Relaxed surfaces of HfSc4N4 (I4/m)

Miller indices refer to the conventional cell with roughly a = 7.1 Å, c = 4.5 Å. A slab's termination, or an adsorbate's site, needn't be the most stable one. Unless it was free, the lattice is the bulk crystal's, which may come from another functional.

A (130) slab (5 Hf, 20 N and 20 Sc atoms), relaxed in r2SCAN+rVV10:
45
Lattice="4.4909 0 0 2.2454 11.2892 0 0 0 24.2328" pbc="T T F"
Sc 4.491 2.31 7.504
N 4.491 4.496 7.602
N 2.246 6.856 7.61
N 2.245 11.209 7.563
Sc 2.245 0.118 7.676
N 2.246 2.25 7.653
Sc 2.245 4.489 7.709
Sc 4.491 6.64 7.654
Hf 2.246 9.038 7.687
N 2.246 0.06 9.828
N 2.245 4.47 9.833
Sc 2.246 6.779 9.793
N 2.245 9.047 9.774
Hf 2.245 2.27 9.879
Sc 4.491 4.59 9.906
N 4.491 6.759 9.88
Sc 2.245 11.224 9.855
Sc 4.491 9.003 9.964
Sc 2.246 0.028 12.011
N 2.245 2.267 12.094
Sc 2.245 4.412 12.106
N 4.492 4.556 12.129
Hf 4.491 6.774 12.116
N 4.49 8.991 12.104
Sc 2.246 9.136 12.126
N 2.246 11.28 12.139
Sc 4.491 2.229 12.222
Sc 4.491 4.544 14.268
Sc 4.491 8.957 14.327
N 4.49 2.198 14.405
Sc 2.245 2.324 14.378
Sc 2.245 6.768 14.44
N 4.491 6.789 14.353
N 2.246 9.077 14.4
Hf 2.246 11.277 14.354
N 2.245 4.5 14.459
Hf 2.245 4.509 16.546
Sc 2.245 9.058 16.524
N 4.491 0.008 16.58
Sc 4.491 2.14 16.557
N 2.245 6.691 16.622
Sc 4.491 6.907 16.579
N 4.491 9.051 16.631
N 2.245 2.338 16.67
Sc 4.491 11.237 16.728

A (001) slab (5 Hf, 20 N and 20 Sc atoms), relaxed in r2SCAN+rVV10:
45
Lattice="7.1399 0 0 0 7.1399 0 0 0 23.9818" pbc="T T F"
Hf 0 0 7.426
N 2.084 0.692 7.493
Sc 4.349 1.335 7.548
N 6.448 2.084 7.493
Sc 1.335 2.791 7.548
Sc 5.805 4.349 7.548
N 0.692 5.056 7.493
Sc 2.791 5.805 7.548
N 5.056 6.448 7.493
N 4.278 1.446 9.713
N 1.446 2.862 9.713
Hf 3.57 3.57 9.729
N 5.694 4.278 9.713
N 2.862 5.694 9.713
Sc 2.219 0.765 9.754
Sc 6.375 2.219 9.754
Sc 0.765 4.921 9.754
Sc 4.921 6.375 9.754
Hf 0 0 11.991
N 2.103 0.693 11.991
Sc 4.337 1.35 11.991
N 6.447 2.103 11.991
Sc 1.35 2.803 11.991
Sc 5.79 4.337 11.991
N 0.693 5.037 11.991
Sc 2.803 5.79 11.991
N 5.037 6.447 11.991
Sc 2.219 0.765 14.228
Sc 6.375 2.219 14.228
Sc 0.765 4.921 14.228
Sc 4.921 6.375 14.228
N 4.278 1.446 14.268
N 1.446 2.862 14.268
Hf 3.57 3.57 14.253
N 5.694 4.278 14.268
N 2.862 5.694 14.268
Sc 4.349 1.335 16.433
Sc 1.335 2.791 16.433
Sc 5.805 4.349 16.433
Sc 2.791 5.805 16.433
N 2.084 0.692 16.489
N 6.448 2.084 16.489
N 0.692 5.056 16.489
N 5.056 6.448 16.489
Hf 0 0 16.556

A (101) slab (3 Hf, 12 N and 12 Sc atoms), relaxed in r2SCAN+rVV10:
27
Lattice="5.5255 0 0 0.9125 5.4497 0 0 0 25.5819" pbc="T T F"
Sc 3.913 5.047 7.611
N 5.587 3.891 8.055
Sc 1.76 2.585 8.288
N 3.741 1.177 8.655
Hf 0.094 0.063 8.894
N 2.792 4.218 9.268
Sc 4.577 2.88 9.666
N 0.947 1.746 10.088
Sc 2.72 0.527 10.52
Sc 1.944 3.414 11.311
N 3.707 2.222 11.661
Sc 5.562 1.027 12.061
N 2.802 5.135 12.422
Hf 4.613 3.905 12.791
N 0.898 2.674 13.16
Sc 2.752 1.333 13.521
N 4.606 0.138 13.921
Sc 1.756 4.396 14.271
Sc 5.594 1.833 15.062
N 1.842 0.614 15.494
Sc 4.649 4.93 15.916
N 0.909 3.592 16.314
Hf 2.694 2.297 16.688
N 4.573 1.183 16.926
Sc 1.94 5.225 17.294
N 3.639 3.918 17.527
Sc 5.313 2.763 17.971

A (112) slab (5 Hf, 20 N and 20 Sc atoms), relaxed in r2SCAN+rVV10:
45
Lattice="5.5255 0 0 0 10.0974 0 0 0 25.5853" pbc="T T F"
Sc 3.217 9.245 7.546
N 3.993 0.953 8.016
Sc 4.784 2.827 8.343
N 4.776 8.309 8.435
Hf 0.285 0.01 8.571
N 0.96 2.025 9.137
Sc 0.905 7.124 9.112
N 1.993 9.067 9.352
Sc 1.875 4.052 9.648
Sc 2.788 1.089 9.877
N 2.783 6.004 9.988
N 3.735 3.064 10.22
Sc 3.694 7.946 10.276
Hf 4.593 5.049 10.663
N 0.019 7.037 11.082
Sc 0.072 2.074 11.193
N 0.931 4.04 11.56
Sc 1.03 9.084 11.591
N 1.895 0.999 11.984
Sc 1.776 6.086 11.956
Sc 2.772 2.925 12.404
N 2.789 8.117 12.367
Hf 3.701 0 12.793
N 4.612 1.98 13.218
Sc 4.629 7.172 13.182
Sc 0.1 4.012 13.629
N 5.506 9.099 13.601
Sc 0.846 1.014 13.994
N 0.944 6.057 14.025
Sc 1.803 8.023 14.392
N 1.857 3.06 14.503
Hf 2.808 5.048 14.923
Sc 3.707 2.151 15.309
N 3.667 7.033 15.365
N 4.618 4.093 15.597
Sc 4.613 9.008 15.709
Sc 0.001 6.045 15.937
N 5.408 1.031 16.233
N 0.915 8.072 16.448
Sc 0.971 2.974 16.474
Hf 1.59 10.087 17.014
N 2.625 1.789 17.15
Sc 2.617 7.271 17.242
N 3.408 9.145 17.569
Sc 4.185 0.853 18.04

A (312) slab (7 Hf, 28 N and 28 Sc atoms), relaxed in r2SCAN+rVV10 with the first 26 atoms held:
63
Lattice="5.5255 0 0 1.8756 13.0118 0 0 0 27.3019" pbc="T T F"
Sc 5.462 9.349 11.536
N 1.895 2.853 11.605
Sc 2.816 11.005 11.841
N 4.609 4.377 11.922
N 1.88 6.011 12.196
Sc 5.548 12.395 12.276
N 4.594 7.535 12.513
Sc 1.026 1.039 12.581
Hf 3.701 2.588 12.855
Sc 0.849 4.137 13.128
N 4.683 10.653 13.197
Sc 3.729 5.793 13.433
N 1.871 12.177 13.514
N 2.792 0.799 13.788
Sc 6.46 7.183 13.869
N 5.506 2.323 14.105
Sc 3.814 8.839 14.174
Hf 6.489 10.388 14.447
Sc 3.637 11.937 14.72
N 5.595 5.441 14.789
Sc 4.641 0.581 15.025
N 2.784 6.965 15.106
N 5.58 8.599 15.38
Sc 1.847 1.971 15.461
N 2.769 10.123 15.697
Sc 4.727 3.627 15.766
Sc 4.593 1.925 7.613
Sc 1.703 3.543 7.875
Hf 4.63 5.002 8.212
N 3.802 0.297 8.59
N 0.844 1.788 8.74
N 3.628 3.379 8.962
Sc 1.943 9.745 9.231
N 0.787 4.837 9.303
Sc 4.697 11.558 9.384
Hf 1.923 12.944 9.585
Sc 2.66 1.54 9.94
N 6.632 8.136 10.193
Sc 5.534 3.114 10.361
N 3.647 9.602 10.362
N 6.477 11.152 10.544
Sc 2.747 4.588 10.673
Sc 5.678 6.289 10.918
N 3.725 12.721 10.91
Hf 2.862 7.74 11.184
Hf 1.797 5.22 16.066
N 0.958 0.247 16.405
Sc 4.462 6.687 16.514
Sc 1.894 8.38 16.652
N 3.717 1.818 16.764
N 1.011 3.37 16.937
Sc 4.704 9.758 17.014
N 3.543 4.832 17.112
Sc 2.055 11.449 17.353
Hf 2.767 0.064 17.733
N 3.644 8.182 17.846
Sc 5.518 1.444 17.921
Sc 2.709 3.247 18.076
N 6.655 9.741 18.344
N 3.913 11.123 18.546
N 6.416 12.706 18.703
Sc 2.917 9.283 19.306
Sc 5.697 11.051 19.632

A (201) slab (8 Hf, 32 N and 32 Sc atoms), relaxed in r2SCAN+rVV10:
72
Lattice="7.1399 0 0 0 11.4739 0 0 0 26.8809" pbc="T T F"
Sc 3.076 10.481 7.644
Sc 2.24 2.221 7.885
N 5.078 10.964 8.171
Hf 7.035 0.078 8.515
N 4.2 2.663 8.489
Sc 6.308 3.028 8.85
N 3.03 8.997 8.944
N 2.153 0.398 9.025
Sc 5.863 6.264 9.28
N 1.496 3.462 9.373
Sc 4.96 9.364 9.551
Sc 4.312 0.876 9.657
Hf 3.553 4.091 9.824
N 0.608 6.665 9.9
Sc 2.706 7.209 10.074
N 6.442 1.309 10.157
N 5.714 4.451 10.391
Sc 2.203 10.215 10.567
Sc 1.353 1.733 10.767
N 5.08 7.528 10.754
Sc 0.794 4.788 10.913
N 4.273 10.637 11.161
Hf 0.026 8.009 11.371
N 2.862 5.303 11.537
Sc 6.393 11.109 11.752
Sc 5.799 2.693 11.946
N 2.1 8.405 11.86
Sc 4.889 5.728 12.117
N 1.461 0.038 12.246
Sc 4.331 8.796 12.432
N 0.703 3.124 12.46
Hf 3.564 0.458 12.787
Sc 2.812 3.594 13.05
N 6.443 9.293 13.059
N 5.682 0.903 13.339
Sc 2.218 6.669 13.285
N 5.028 4.003 13.542
Sc 1.352 9.711 13.596
Sc 0.758 1.313 13.831
N 4.267 7.087 13.822
Hf 0.006 4.449 14.094
N 2.867 1.783 14.421
Sc 6.379 7.584 14.449
N 2.109 4.868 14.635
Sc 5.821 10.653 14.764
Sc 4.911 2.213 14.935
N 1.47 7.976 15.021
Sc 4.317 5.271 15.129
N 0.708 11.078 15.344
Hf 3.544 8.372 15.51
N 6.437 5.743 15.72
Sc 2.776 0.119 15.968
Sc 2.217 3.174 16.114
N 5.63 8.853 16.127
Sc 1.367 6.165 16.313
N 4.996 0.456 16.49
N 4.268 3.598 16.724
Sc 0.864 9.172 16.807
N 2.962 9.715 16.981
Hf 0.017 0.816 17.057
Sc 6.398 4.031 17.224
Sc 5.75 7.017 17.33
N 2.074 1.445 17.508
Sc 4.847 10.117 17.601
N 1.417 4.509 17.856
N 0.54 7.383 17.937
Sc 4.402 1.879 18.031
N 6.509 2.244 18.392
Hf 3.675 4.829 18.365
N 5.632 5.417 18.71
Sc 1.33 2.686 18.996
Sc 0.494 5.9 19.237

A (211) slab (4 Hf, 16 N and 16 Sc atoms), relaxed in r2SCAN+rVV10 with the first 13 atoms held:
36
Lattice="5.5255 0 0 2.788 7.9608 0 0 0 25.3674" pbc="T T F"
N 2.792 1.607 11.374
N 5.506 3.163 11.38
N 5.595 6.355 11.427
N 2.784 7.911 11.433
Sc 4.641 1.64 12.631
Sc 4.727 4.773 12.747
Hf 7.401 6.345 12.705
Sc 4.55 7.918 12.663
Sc 1.847 3.09 12.779
N 0.982 1.567 14.029
N 3.696 3.123 14.035
N 6.493 4.779 13.977
N 3.681 6.336 13.983
Sc 5.414 6.297 7.632
Sc 2.779 4.668 7.694
Hf 2.818 7.806 7.672
N 7.337 6.364 8.722
N 4.554 4.764 8.833
N 4.498 7.848 8.774
N 2.001 3.288 8.964
Hf 3.762 3.104 10.03
Sc 1.057 1.629 10.077
Sc 6.362 4.732 10.053
Sc 3.714 6.378 10.154
Sc 6.446 7.879 10.166
Sc 0.146 0.025 15.337
Hf 2.728 1.639 15.334
Sc 2.795 4.827 15.263
Sc 5.595 6.249 15.337
Sc 5.392 3.164 15.468
N 4.483 1.464 16.422
N 4.548 4.87 16.472
N 7.544 6.484 16.642
N 4.787 7.871 16.574
Sc 3.778 0.063 17.652
Sc 3.795 6.236 17.677
